Relaxed surfaces of PbZrO3 (Pbam)

Miller indices refer to the conventional cell with roughly a = 5.9 Å, b = 11.8 Å, c = 8.2 Å. A slab's termination, or an adsorbate's site, needn't be the most stable one. Unless it was free, the lattice is the bulk crystal's, which may come from another functional.

A (001) slab (48 O, 16 Pb and 16 Zr atoms), relaxed in r2SCAN with the first 38 atoms held:
80
Lattice="5.9205 0 0 0 11.7967 0 0 0 29.5908" pbc="T T F"
O 2.96 0 11.689
O 0 5.898 11.689
Zr 1.547 1.453 11.825
Zr 4.508 4.446 11.825
Zr 1.413 7.351 11.825
Zr 4.373 10.344 11.825
O 5.726 2.814 12.053
O 2.765 3.084 12.053
O 3.155 8.713 12.053
O 0.195 8.982 12.053
O 1.184 1.181 13.881
Pb 4.75 1.558 13.881
Pb 1.79 4.34 13.881
O 4.144 4.717 13.881
O 1.776 7.079 13.881
Pb 4.131 7.457 13.881
Pb 1.17 10.238 13.881
O 4.736 10.616 13.881
O 5.726 2.814 15.71
O 2.765 3.084 15.71
O 3.155 8.713 15.71
O 0.195 8.982 15.71
Zr 1.547 1.453 15.937
Zr 4.508 4.446 15.937
Zr 1.413 7.351 15.937
Zr 4.373 10.344 15.937
O 2.96 0 16.073
O 0 5.898 16.073
O 0 0 16.293
O 2.96 5.898 16.293
Pb 4.805 1.483 17.986
O 1.321 1.813 17.986
O 4.281 4.085 17.986
Pb 1.845 4.416 17.986
Pb 4.076 7.381 17.986
O 1.639 7.711 17.986
O 4.6 9.984 17.986
Pb 1.116 10.314 17.986
O 5.873 2.843 7.515
O 2.912 3.055 7.515
O 3.008 8.741 7.515
O 0.048 8.954 7.515
O 2.96 0 7.763
Zr 1.58 1.572 7.801
Zr 4.54 4.326 7.801
O 0 5.898 7.763
Zr 1.38 7.47 7.801
Zr 4.34 10.225 7.801
O 0 0 8.059
O 2.96 5.898 8.059
Pb 4.699 1.349 9.605
Pb 1.739 4.549 9.605
Pb 4.182 7.248 9.605
Pb 1.221 10.447 9.605
O 1.475 1.766 9.742
O 4.435 4.133 9.742
O 1.485 7.664 9.742
O 4.445 10.031 9.742
O 0 0 11.364
O 2.96 5.898 11.364
O 0 0 19.578
O 2.96 5.898 19.578
O 2.96 0 20.063
Zr 1.51 1.47 20.069
Zr 4.47 4.428 20.069
O 0 5.898 20.063
Zr 1.451 7.369 20.069
Zr 4.411 10.326 20.069
O 5.582 2.702 20.314
O 2.622 3.196 20.314
O 3.299 8.6 20.314
O 0.338 9.095 20.314
O 1.054 0.964 22.027
O 4.015 4.934 22.027
O 1.906 6.862 22.027
O 4.866 10.833 22.027
Pb 4.772 1.339 22.119
Pb 1.811 4.559 22.119
Pb 4.109 7.238 22.119
Pb 1.149 10.458 22.119

A (121) slab (72 O, 24 Pb and 24 Zr atoms), relaxed in r2SCAN:
120
Lattice="10.1218 0 0 -3.1958 15.2119 0 0 0 27.7079" pbc="T T F"
Pb 8.196 1.124 7.433
O 7.325 3.06 7.757
Pb 5.82 7.481 7.877
O 6.288 0.347 7.972
O 7.894 7.809 8.061
Pb 1.502 3.895 8.474
O -0.82 11.823 8.848
O 2.038 12.684 8.891
O -0.935 5.256 9.043
O 3.316 4.981 9.189
O 2.142 1.88 9.318
O 5.463 9.02 9.267
Zr 8.062 3.692 9.413
Zr -0.817 7.294 9.354
O 0.008 9.174 9.366
Zr 0.987 11.038 9.358
Zr 2.898 14.357 9.453
O 9.336 2.228 9.757
Pb 7.925 10.359 9.813
O 4.771 14.121 10.005
O 2.633 9.947 10.101
Pb 4.204 2.445 10.182
Pb -0.722 13.871 10.238
O 0.959 6.653 10.457
O 5.141 0.126 10.94
O 1.385 3.932 10.88
Zr 2.776 5.699 10.931
Zr 4.475 9.528 10.894
Zr 0.894 1.776 10.967
O 6.854 3.797 11.004
O 8.305 7.443 11.012
O -2.712 14.984 10.957
O 5.256 11.429 11.128
O 0.57 11.432 11.246
O 3.575 7.544 11.346
Zr 6.101 13.285 11.257
O -2.128 12.355 11.418
Pb 1.379 8.728 11.708
Pb -0.3 5.165 11.95
O 2.826 1.566 11.972
O 4.109 4.446 11.98
Pb 7.468 0.992 12.326
Pb 2.71 12.22 12.338
O 5.851 8.841 12.417
O -0.001 13.809 12.62
Zr 6.03 4.23 12.79
O 3.292 10.006 12.807
O 0.04 2.286 12.869
Zr 7.721 8.051 12.86
O -1.511 9.882 12.863
Zr -0.699 11.741 12.908
Zr 4.209 0.308 12.972
O 1.759 5.752 13.035
O 5.512 13.871 13.014
O 5.481 2.112 13.09
O 6.574 6.158 13.125
Pb 2.659 3.443 13.595
Pb 4.493 7.419 13.671
O 2.787 14.669 13.674
O -0.823 6.903 13.766
O 1.09 11.341 13.942
O 7.602 3.575 14.033
Pb 5.896 10.825 14.037
Pb -2.392 14.801 14.113
O 8.104 0.92 14.618
O 3.815 12.085 14.583
Zr 9.376 2.723 14.735
O 4.877 4.372 14.694
O -1.492 12.492 14.673
O 3.423 0.746 14.839
Zr 0.966 6.502 14.8
O 1.778 8.362 14.845
Zr 2.668 10.193 14.848
O 7.097 8.238 14.901
Zr 4.359 14.014 14.917
O 0.268 4.435 15.088
O 4.538 9.403 15.291
Pb 6.117 2.039 15.382
Pb 7.679 6.024 15.369
O 0.637 1.466 15.736
O 6.28 13.798 15.728
Pb 0.567 13.078 15.758
Pb -1.112 9.516 16
O 2.396 5.889 16.29
O 6.814 10.699 16.362
Zr 4.288 4.959 16.451
O -0.302 6.811 16.461
O 5.133 6.815 16.58
Zr 2.569 1.256 16.741
O 2.084 10.8 16.696
O 3.535 14.447 16.704
O 8.444 2.906 16.768
O 2.98 3.26 16.751
Zr 5.914 8.716 16.814
Zr -2.509 12.545 16.777
O -1.118 14.312 16.828
O -0.692 11.59 17.25
Pb 9.381 0.586 17.526
Pb 0.989 4.373 17.47
O 7.756 8.297 17.607
O 5.618 4.122 17.703
Pb 2.464 7.884 17.894
O 4.249 0.804 17.951
Zr 7.491 3.887 18.255
Zr -0.72 7.205 18.35
O 0.259 9.07 18.342
Zr 2.327 14.552 18.295
O 1.321 1.152 18.39
O 4.926 9.224 18.441
Zr 1.084 10.95 18.354
O 7.073 13.263 18.519
O 1.202 12.988 18.665
O 8.351 5.56 18.817
O 1.088 6.421 18.86
Pb -1.235 14.349 19.234
O 2.495 10.435 19.647
O 7.296 2.685 19.736
Pb 4.569 10.763 19.831
O 3.064 15.183 19.951
Pb 5.389 1.908 20.274

A (001) slab (48 O, 16 Pb and 16 Zr atoms), relaxed in r2SCAN with the first 32 atoms held:
80
Lattice="5.9205 0 0 0 11.7967 0 0 0 29.7262" pbc="T T F"
O 5.726 2.814 13.433
O 2.765 3.084 13.433
O 3.155 8.713 13.433
O 0.195 8.982 13.433
Zr 1.547 1.453 13.661
Zr 4.508 4.446 13.661
Zr 1.413 7.351 13.661
Zr 4.373 10.344 13.661
O 2.96 0 13.797
O 0 5.898 13.797
O 0 0 14.016
O 2.96 5.898 14.016
Pb 4.805 1.483 15.71
O 1.321 1.813 15.71
O 4.281 4.085 15.71
Pb 1.845 4.416 15.71
Pb 4.076 7.381 15.71
O 1.639 7.711 15.71
O 4.6 9.984 15.71
Pb 1.116 10.314 15.71
O 0 0 17.403
O 2.96 5.898 17.403
O 2.96 0 17.622
O 0 5.898 17.622
Zr 1.547 1.453 17.759
Zr 4.508 4.446 17.759
Zr 1.413 7.351 17.759
Zr 4.373 10.344 17.759
O 5.726 2.814 17.986
O 2.765 3.084 17.986
O 3.155 8.713 17.986
O 0.195 8.982 17.986
Pb 4.897 1.702 7.525
O 1.227 2 7.544
O 4.187 3.899 7.544
Pb 1.937 4.197 7.525
Pb 3.983 7.6 7.525
O 1.733 7.898 7.544
O 4.693 9.797 7.544
Pb 1.023 10.095 7.525
O 0 0 9.184
O 2.96 5.898 9.184
O 2.96 0 9.363
O 0 5.898 9.363
Zr 1.52 1.42 9.506
Zr 4.48 4.479 9.506
Zr 1.44 7.318 9.506
Zr 4.401 10.377 9.506
O 5.562 2.716 9.721
O 2.602 3.182 9.721
O 3.319 8.615 9.721
O 0.358 9.08 9.721
O 1.162 1.206 11.594
Pb 4.722 1.543 11.62
Pb 1.762 4.355 11.62
O 4.122 4.692 11.594
O 1.799 7.105 11.594
Pb 4.159 7.441 11.62
Pb 1.198 10.254 11.62
O 4.759 10.59 11.594
O 1.259 1.171 19.837
O 4.219 4.727 19.837
O 1.702 7.07 19.837
O 4.662 10.626 19.837
Pb 4.615 1.652 19.953
Pb 1.655 4.246 19.953
Pb 4.266 7.55 19.953
Pb 1.305 10.145 19.953
O 5.822 2.918 21.619
O 2.862 2.98 21.619
O 3.059 8.816 21.619
O 0.099 8.879 21.619
Zr 1.473 1.364 21.773
Zr 4.433 4.534 21.773
Zr 1.487 7.263 21.773
Zr 4.448 10.432 21.773
O 2.96 0 22.005
O 0 5.898 22.005
O 0 0 22.176
O 2.96 5.898 22.176

A (110) slab (48 O, 16 Pb and 16 Zr atoms), relaxed in r2SCAN with the first 33 atoms held:
80
Lattice="8.2097 0 0 0 13.199 0 0 0 25.2348" pbc="T T F"
Zr 2.056 9.859 10.623
Zr 6.154 9.859 10.623
O 4.105 10.283 10.582
O 2.192 1.328 11.234
O 6.017 1.328 11.234
O 2.192 7.927 11.234
O 6.017 7.927 11.234
Zr 2.056 5.995 11.845
Zr 6.154 5.995 11.845
O 4.105 5.572 11.886
Pb 0 12.331 12.135
Pb 4.105 12.374 12.218
O 0 6.075 12.292
O 1.829 10.771 12.443
O 6.381 10.771 12.443
O 1.829 3.997 12.791
O 6.381 3.997 12.791
Zr 2.056 1.992 13.148
Zr 6.154 1.992 13.148
O 0 1.587 13.351
O 4.105 2.213 13.512
Pb 4.105 8.425 13.548
Pb 0 8.517 13.533
O 2.412 0 13.88
O 5.798 0 13.88
O 2.412 6.6 13.88
O 5.798 6.6 13.88
Pb 0 4.682 14.227
Pb 4.105 4.774 14.212
O 4.105 10.986 14.247
O 0 11.612 14.408
Zr 2.056 11.207 14.611
Zr 6.154 11.207 14.611
O 1.64 6.449 7.121
O 6.57 6.449 7.121
Pb 0 7.851 7.198
O 0 4.201 7.937
O 4.105 4.617 7.988
Zr 2.002 4.757 8.018
Zr 6.208 4.757 8.018
Pb 4.105 10.945 8.228
Pb 0 11.385 8.352
O 2.576 9.253 8.633
O 5.633 9.253 8.633
O 2.143 2.65 8.671
O 6.067 2.65 8.671
Pb 4.105 7.633 8.91
O 4.105 0.498 8.985
O 0 0.63 8.992
Zr 2.117 0.735 9.362
Zr 6.093 0.735 9.362
O 1.931 11.859 9.528
O 6.279 11.859 9.528
Pb 0 3.229 10.004
O 1.903 5.146 9.951
O 6.306 5.146 9.951
Pb 4.105 3.419 10.088
O 0 9.987 10.175
O 1.797 9.208 14.946
O 6.412 9.208 14.946
O 1.851 2.399 15.395
O 6.359 2.399 15.395
O 0 7.071 15.379
Pb 0 0.883 15.635
Pb 4.105 0.465 15.669
O 4.105 7.852 15.919
Zr 2.023 7.318 15.974
Zr 6.186 7.318 15.974
O 2.159 5.267 16.477
O 6.051 5.267 16.477
O 2.584 11.723 16.471
O 5.626 11.723 16.471
Zr 2.058 3.46 17.036
Zr 6.152 3.46 17.036
Pb 4.105 10.212 17.27
O 0 3.144 17.541
O 4.105 3.082 17.452
O 1.597 8.217 17.668
O 6.613 8.217 17.668
Pb 0 9.602 17.9

A (010) slab (24 O, 8 Pb and 8 Zr atoms), relaxed in r2SCAN:
40
Lattice="5.9205 0 0 0 8.2097 0 0 0 27.0664" pbc="T T F"
Pb 4.285 0 7.569
O 2.943 1.606 7.88
O 2.943 6.603 7.88
O 1.244 4.105 8.769
Pb 4.875 4.105 9.041
Zr 1.642 2.014 9.299
Zr 1.642 6.195 9.299
O 1.167 0 9.54
O 5.655 2.384 10.326
O 5.655 5.826 10.326
O 2.764 2.223 10.878
O 2.764 5.987 10.878
O 4.746 0 12.008
Zr 4.469 2.038 12.019
Zr 4.469 6.171 12.019
Pb 1.293 0 12.159
Pb 1.261 4.105 12.261
O 4.631 4.105 12.418
O 0.346 1.961 13.269
O 0.346 6.249 13.269
O 3.307 1.961 13.797
O 3.307 6.249 13.797
O 1.671 4.105 14.649
Pb 4.222 4.105 14.805
Pb 4.253 0 14.908
Zr 1.509 2.038 15.047
Zr 1.509 6.171 15.047
O 1.785 0 15.059
O 5.724 2.223 16.188
O 5.724 5.987 16.188
O 2.695 2.384 16.741
O 2.695 5.826 16.741
O 4.127 0 17.526
Zr 4.602 2.014 17.767
Zr 4.602 6.195 17.767
Pb 1.914 4.105 18.025
O 4.205 4.105 18.298
O 5.904 1.606 19.186
O 5.904 6.603 19.186
Pb 1.324 0 19.498

A (110) slab (48 O, 16 Pb and 16 Zr atoms), relaxed in r2SCAN with the first 30 atoms held:
80
Lattice="8.2097 0 0 0 13.199 0 0 0 25.5829" pbc="T T F"
Pb 0 9.676 11.047
Pb 4.105 9.719 11.129
O 0 3.42 11.203
O 1.829 8.115 11.355
O 6.381 8.115 11.355
O 1.829 1.341 11.703
O 6.381 1.341 11.703
Zr 2.056 12.536 12.06
Zr 6.154 12.536 12.06
O 0 12.13 12.263
Pb 0 5.862 12.444
O 4.105 12.756 12.424
Pb 4.105 5.769 12.459
O 2.412 3.944 12.791
O 5.798 3.944 12.791
O 2.412 10.543 12.791
O 5.798 10.543 12.791
Pb 0 2.026 13.138
Pb 4.105 2.118 13.124
O 4.105 8.331 13.159
O 0 8.957 13.32
Zr 2.056 8.551 13.523
Zr 6.154 8.551 13.523
O 1.829 6.547 13.88
O 6.381 6.547 13.88
O 1.829 12.971 14.228
O 6.381 12.971 14.228
O 0 4.468 14.379
Pb 0 11.411 14.536
Pb 4.105 11.368 14.454
O 1.877 13.187 7.609
O 6.122 6.026 7.71
Pb 7.928 4.807 7.877
O 4.081 11.348 7.888
O 8.013 11.45 7.992
Pb 3.553 1.17 8.338
Zr 2.038 11.183 8.285
Zr 6.076 11.01 8.389
Pb 4.305 4.907 8.465
O 6.174 9.136 8.733
O 1.867 9.191 8.66
Pb 0.156 0.819 8.822
O 6.671 3.16 8.773
O 1.813 2.386 8.937
O 4.014 7.143 9.203
O 0.017 6.807 9.257
Zr 6.175 7.224 9.421
Zr 1.995 7.351 9.548
O 2.211 5.233 10.024
O 2.109 11.826 10.142
O 5.981 11.773 10.195
O 5.697 5.289 10.337
O 4.107 2.846 10.633
Zr 6.163 3.29 10.727
Zr 2.049 3.358 10.766
Zr 6.161 4.53 14.817
Zr 2.046 4.598 14.856
O 4.103 5.042 14.95
O 2.513 2.599 15.245
O 2.229 9.314 15.388
O 6.1 9.26 15.44
O 5.999 2.655 15.559
Zr 6.214 0.537 16.035
Zr 2.035 0.664 16.162
O 8.193 1.081 16.326
O 4.196 0.744 16.38
O 6.397 5.502 16.646
O 1.538 4.728 16.81
Pb 8.053 7.069 16.761
O 2.036 11.951 16.85
O 6.343 11.896 16.923
Pb 3.905 2.98 17.118
Pb 4.656 6.718 17.244
Zr 2.134 10.076 17.193
Zr 6.172 9.904 17.298
O 0.197 9.637 17.591
Pb 0.282 3.081 17.706
O 4.129 9.738 17.695
O 2.088 1.862 17.873
O 6.333 7.9 17.974

A (001) slab (72 O, 24 Pb and 24 Zr atoms), relaxed in r2SCAN with the first 52 atoms held:
120
Lattice="5.9205 0 0 0 11.7967 0 0 0 37.8005" pbc="T T F"
O 1.184 1.181 13.881
Pb 4.75 1.558 13.881
Pb 1.79 4.34 13.881
O 4.144 4.717 13.881
O 1.776 7.079 13.881
Pb 4.131 7.457 13.881
Pb 1.17 10.238 13.881
O 4.736 10.616 13.881
O 5.726 2.814 15.71
O 2.765 3.084 15.71
O 3.155 8.713 15.71
O 0.195 8.982 15.71
Zr 1.547 1.453 15.937
Zr 4.508 4.446 15.937
Zr 1.413 7.351 15.937
Zr 4.373 10.344 15.937
O 2.96 0 16.073
O 0 5.898 16.073
O 0 0 16.293
O 2.96 5.898 16.293
Pb 4.805 1.483 17.986
O 1.321 1.813 17.986
O 4.281 4.085 17.986
Pb 1.845 4.416 17.986
Pb 4.076 7.381 17.986
O 1.639 7.711 17.986
O 4.6 9.984 17.986
Pb 1.116 10.314 17.986
O 0 0 19.679
O 2.96 5.898 19.679
O 2.96 0 19.898
O 0 5.898 19.898
Zr 1.547 1.453 20.035
Zr 4.508 4.446 20.035
Zr 1.413 7.351 20.035
Zr 4.373 10.344 20.035
O 5.726 2.814 20.262
O 2.765 3.084 20.262
O 3.155 8.713 20.262
O 0.195 8.982 20.262
O 1.184 1.181 22.091
Pb 4.75 1.558 22.091
Pb 1.79 4.34 22.091
O 4.144 4.717 22.091
O 1.776 7.079 22.091
Pb 4.131 7.457 22.091
Pb 1.17 10.238 22.091
O 4.736 10.616 22.091
O 5.726 2.814 23.919
O 2.765 3.084 23.919
O 3.155 8.713 23.919
O 0.195 8.982 23.919
O 5.884 2.866 7.483
O 2.923 3.032 7.483
O 2.997 8.764 7.483
O 0.037 8.931 7.483
Zr 1.556 1.595 7.818
Zr 4.516 4.304 7.818
Zr 1.404 7.493 7.818
Zr 4.365 10.202 7.818
O 2.96 0 7.88
O 0 5.898 7.88
O 0 0 8.072
O 2.96 5.898 8.072
Pb 4.619 1.291 9.616
Pb 1.658 4.608 9.616
Pb 4.262 7.189 9.616
Pb 1.302 10.506 9.616
O 1.471 1.813 9.753
O 4.432 4.085 9.753
O 1.489 7.712 9.753
O 4.449 9.983 9.753
O 0 0 11.374
O 2.96 5.898 11.374
O 2.96 0 11.625
O 0 5.898 11.625
Zr 1.532 1.479 11.829
Zr 4.492 4.42 11.829
Zr 1.428 7.377 11.829
Zr 4.389 10.318 11.829
O 5.778 2.847 12.102
O 2.817 3.052 12.102
O 3.103 8.745 12.102
O 0.143 8.95 12.102
Zr 1.546 1.459 24.159
Zr 4.506 4.439 24.159
Zr 1.414 7.358 24.159
Zr 4.374 10.338 24.159
O 2.96 0 24.307
O 0 5.898 24.307
O 0 0 24.512
O 2.96 5.898 24.512
Pb 4.781 1.461 26.187
O 1.324 1.832 26.215
O 4.284 4.067 26.215
Pb 1.821 4.437 26.187
Pb 4.1 7.36 26.187
O 1.636 7.73 26.215
O 4.596 9.965 26.215
Pb 1.14 10.336 26.187
O 0 0 27.779
O 2.96 5.898 27.779
O 2.96 0 28.269
Zr 1.504 1.473 28.291
Zr 4.465 4.425 28.291
O 0 5.898 28.269
Zr 1.456 7.371 28.291
Zr 4.416 10.324 28.291
O 5.574 2.698 28.547
O 2.614 3.201 28.547
O 3.307 8.596 28.547
O 0.347 9.099 28.547
O 1.053 0.957 30.245
O 4.014 4.942 30.245
O 1.907 6.855 30.245
O 4.867 10.84 30.245
Pb 4.772 1.344 30.348
Pb 1.812 4.554 30.348
Pb 4.108 7.243 30.348
Pb 1.148 10.452 30.348

A (001) slab (72 O, 24 Pb and 24 Zr atoms), relaxed in r2SCAN with the first 50 atoms held:
120
Lattice="5.9205 0 0 0 11.7967 0 0 0 37.9359" pbc="T T F"
O 0 0 14.016
O 2.96 5.898 14.016
Pb 4.805 1.483 15.71
O 1.321 1.813 15.71
O 4.281 4.085 15.71
Pb 1.845 4.416 15.71
Pb 4.076 7.381 15.71
O 1.639 7.711 15.71
O 4.6 9.984 15.71
Pb 1.116 10.314 15.71
O 0 0 17.403
O 2.96 5.898 17.403
O 2.96 0 17.622
O 0 5.898 17.622
Zr 1.547 1.453 17.759
Zr 4.508 4.446 17.759
Zr 1.413 7.351 17.759
Zr 4.373 10.344 17.759
O 5.726 2.814 17.986
O 2.765 3.084 17.986
O 3.155 8.713 17.986
O 0.195 8.982 17.986
O 1.184 1.181 19.815
Pb 4.75 1.558 19.815
Pb 1.79 4.34 19.815
O 4.144 4.717 19.815
O 1.776 7.079 19.815
Pb 4.131 7.457 19.815
Pb 1.17 10.238 19.815
O 4.736 10.616 19.815
O 5.726 2.814 21.643
O 2.765 3.084 21.643
O 3.155 8.713 21.643
O 0.195 8.982 21.643
Zr 1.547 1.453 21.87
Zr 4.508 4.446 21.87
Zr 1.413 7.351 21.87
Zr 4.373 10.344 21.87
O 2.96 0 22.007
O 0 5.898 22.007
O 0 0 22.226
O 2.96 5.898 22.226
Pb 4.805 1.483 23.919
O 1.321 1.813 23.919
O 4.281 4.085 23.919
Pb 1.845 4.416 23.919
Pb 4.076 7.381 23.919
O 1.639 7.711 23.919
O 4.6 9.984 23.919
Pb 1.116 10.314 23.919
Pb 4.898 1.701 7.516
O 1.228 1.999 7.535
O 4.188 3.9 7.535
Pb 1.937 4.198 7.516
Pb 3.983 7.599 7.516
O 1.733 7.897 7.535
O 4.693 9.798 7.535
Pb 1.023 10.096 7.516
O 0 0 9.174
O 2.96 5.898 9.174
O 2.96 0 9.355
O 0 5.898 9.355
Zr 1.52 1.421 9.496
Zr 4.48 4.477 9.496
Zr 1.44 7.319 9.496
Zr 4.401 10.376 9.496
O 5.564 2.718 9.712
O 2.603 3.181 9.712
O 3.317 8.616 9.712
O 0.357 9.079 9.712
O 1.158 1.207 11.585
Pb 4.719 1.538 11.611
Pb 1.758 4.36 11.611
O 4.118 4.692 11.585
O 1.802 7.105 11.585
Pb 4.162 7.436 11.611
Pb 1.202 10.259 11.611
O 4.763 10.59 11.585
O 5.714 2.804 13.433
O 2.753 3.095 13.433
O 3.167 8.702 13.433
O 0.207 8.993 13.433
Zr 1.542 1.457 13.65
Zr 4.502 4.442 13.65
Zr 1.418 7.355 13.65
Zr 4.378 10.34 13.65
O 2.96 0 13.775
O 0 5.898 13.775
O 0 0 25.582
O 2.96 5.898 25.582
O 2.96 0 25.798
O 0 5.898 25.798
Zr 1.536 1.447 25.967
Zr 4.496 4.451 25.967
Zr 1.424 7.346 25.967
Zr 4.385 10.349 25.967
O 5.764 2.846 26.272
O 2.804 3.053 26.272
O 3.117 8.744 26.272
O 0.156 8.951 26.272
O 1.277 1.132 28.042
O 4.237 4.767 28.042
O 1.683 7.03 28.042
O 4.643 10.665 28.042
Pb 4.571 1.671 28.17
Pb 1.61 4.228 28.17
Pb 4.31 7.569 28.17
Pb 1.35 10.126 28.17
O 5.832 2.925 29.804
O 2.871 2.973 29.804
O 3.049 8.823 29.804
O 0.089 8.872 29.804
Zr 1.466 1.352 29.974
Zr 4.426 4.546 29.974
Zr 1.494 7.251 29.974
Zr 4.454 10.445 29.974
O 2.96 0 30.23
O 0 5.898 30.23
O 0 0 30.408
O 2.96 5.898 30.408
